Relaxed structures from a DFT study of TaCl5 adsorbed on Ge(100)-(2×1), with one H on each dimer atom

They can include metastable forms and reference structures, such as a clean host or a free molecule. Learned potentials proposed many of the starting structures, and made any amorphous part.

A slab (Cl5Ge56H24Ta), relaxed in r2SCAN+rVV10 with the first 32 atoms held:
86
Lattice="11.3135 0 0 0 11.3135 0 0 0 32" pbc="T T F"
H 3.677 0.849 5.007
H 9.331 0.846 5
H 4.808 1.98 5.007
H 10.467 1.982 5
H 0.846 3.674 5
H 6.505 3.677 5.007
H 1.982 4.811 5
H 7.637 4.808 5.007
H 3.674 6.503 5
H 9.334 6.505 5.007
H 4.811 7.639 5
H 10.465 7.637 5.007
H 0.849 9.334 5.007
H 6.503 9.331 5
H 1.98 10.465 5.007
H 7.639 10.467 5
Ge 2.828 0 5.937
Ge 8.485 0 5.937
Ge 0 2.828 5.937
Ge 5.657 2.828 5.937
Ge 2.828 5.657 5.937
Ge 8.485 5.657 5.937
Ge 0 8.485 5.937
Ge 5.657 8.485 5.937
Ge 1.414 1.414 7.352
Ge 7.071 1.414 7.352
Ge 4.243 4.243 7.352
Ge 9.899 4.243 7.352
Ge 1.414 7.071 7.352
Ge 7.071 7.071 7.352
Ge 4.243 9.899 7.352
Ge 9.899 9.899 7.352
Ge 11.293 0.021 8.761
Ge 8.508 2.806 8.76
Ge 2.806 2.852 8.757
Ge 0.022 5.635 8.753
Ge 5.634 5.679 8.761
Ge 2.849 8.464 8.76
Ge 8.461 8.507 8.758
Ge 5.678 11.291 8.753
Ge 4.238 1.407 10.078
Ge 7.071 4.242 10.088
Ge 9.907 7.075 10.078
Ge 1.415 9.898 10.09
Ge 1.413 4.248 10.249
Ge 7.066 9.901 10.249
Ge 9.899 1.414 10.257
Ge 4.241 7.072 10.258
Ge 5.655 2.815 11.44
Ge 8.498 5.658 11.44
Ge 0.003 8.48 11.452
Ge 2.833 11.31 11.452
Ge 0.008 2.831 11.709
Ge 2.812 5.67 11.716
Ge 5.643 8.501 11.716
Ge 8.482 11.305 11.709
Ge 1.499 1.336 12.998
Ge 6.981 1.477 13.002
Ge 4.279 4.133 12.984
Ge 9.836 4.332 13.002
Ge 7.18 7.034 12.984
Ge 1.329 7.161 13.028
Ge 9.977 9.814 12.998
Ge 4.152 9.984 13.028
Ge 6.234 5.079 14.079
Ge 7.989 3.324 14.244
Ge 5.125 0.529 14.287
Ge 3.352 2.284 14.287
Ge 10.784 6.188 14.287
Ge 9.029 7.961 14.287
Ge 2.278 9.036 14.282
Ge 0.516 10.797 14.251
H 5.864 5.448 15.572
H 5.513 0.161 15.726
H 2.958 2.679 15.715
H 8.29 3.023 15.718
H 11.152 5.8 15.726
H 8.634 8.355 15.715
H 2.616 8.697 15.736
H 0.13 11.183 15.688
Cl 3.196 5.823 16.34
Cl 5.491 8.116 16.338
Ta 5.277 6.036 17.377
Cl 5.29 3.731 17.656
Cl 7.582 6.022 17.655
Cl 4.617 6.698 19.434

A slab (Cl5Ge56H24Ta), relaxed in r2SCAN+rVV10 with the first 32 atoms held:
86
Lattice="11.3135 0 0 0 11.3135 0 0 0 32" pbc="T T F"
H 3.677 0.849 5.007
H 9.331 0.846 5
H 4.808 1.98 5.007
H 10.467 1.982 5
H 0.846 3.674 5
H 6.505 3.677 5.007
H 1.982 4.811 5
H 7.637 4.808 5.007
H 3.674 6.503 5
H 9.334 6.505 5.007
H 4.811 7.639 5
H 10.465 7.637 5.007
H 0.849 9.334 5.007
H 6.503 9.331 5
H 1.98 10.465 5.007
H 7.639 10.467 5
Ge 2.828 0 5.937
Ge 8.485 0 5.937
Ge 0 2.828 5.937
Ge 5.657 2.828 5.937
Ge 2.828 5.657 5.937
Ge 8.485 5.657 5.937
Ge 0 8.485 5.937
Ge 5.657 8.485 5.937
Ge 1.414 1.414 7.352
Ge 7.071 1.414 7.352
Ge 4.243 4.243 7.352
Ge 9.899 4.243 7.352
Ge 1.414 7.071 7.352
Ge 7.071 7.071 7.352
Ge 4.243 9.899 7.352
Ge 9.899 9.899 7.352
Ge 11.293 0.02 8.761
Ge 8.508 2.805 8.76
Ge 2.806 2.852 8.757
Ge 0.022 5.635 8.753
Ge 5.635 5.679 8.761
Ge 2.849 8.464 8.76
Ge 8.461 8.507 8.758
Ge 5.679 11.291 8.753
Ge 4.238 1.406 10.078
Ge 7.071 4.242 10.088
Ge 9.907 7.075 10.078
Ge 1.415 9.898 10.09
Ge 1.413 4.247 10.249
Ge 7.066 9.9 10.249
Ge 9.9 1.414 10.257
Ge 4.241 7.072 10.258
Ge 5.655 2.815 11.44
Ge 8.498 5.658 11.44
Ge 0.004 8.48 11.452
Ge 2.833 11.31 11.452
Ge 0.008 2.831 11.709
Ge 2.813 5.669 11.716
Ge 5.644 8.501 11.716
Ge 8.482 11.305 11.709
Ge 1.5 1.336 12.998
Ge 6.981 1.476 13.001
Ge 4.279 4.133 12.984
Ge 9.837 4.332 13.001
Ge 7.181 7.034 12.984
Ge 1.33 7.161 13.028
Ge 9.978 9.813 12.998
Ge 4.153 9.984 13.028
Ge 6.235 5.078 14.079
Ge 7.99 3.323 14.243
Ge 5.126 0.529 14.287
Ge 3.352 2.284 14.288
Ge 10.784 6.188 14.287
Ge 9.03 7.961 14.288
Ge 2.278 9.035 14.282
Ge 0.517 10.796 14.251
H 5.866 5.449 15.572
H 5.514 0.16 15.726
H 2.958 2.678 15.716
H 8.291 3.022 15.718
H 11.153 5.8 15.726
H 8.635 8.355 15.716
H 2.617 8.696 15.736
H 0.131 11.182 15.688
Cl 3.199 5.819 16.34
Cl 5.491 8.112 16.345
Ta 5.279 6.03 17.378
Cl 5.293 3.725 17.651
Cl 7.583 6.018 17.657
Cl 4.616 6.687 19.436
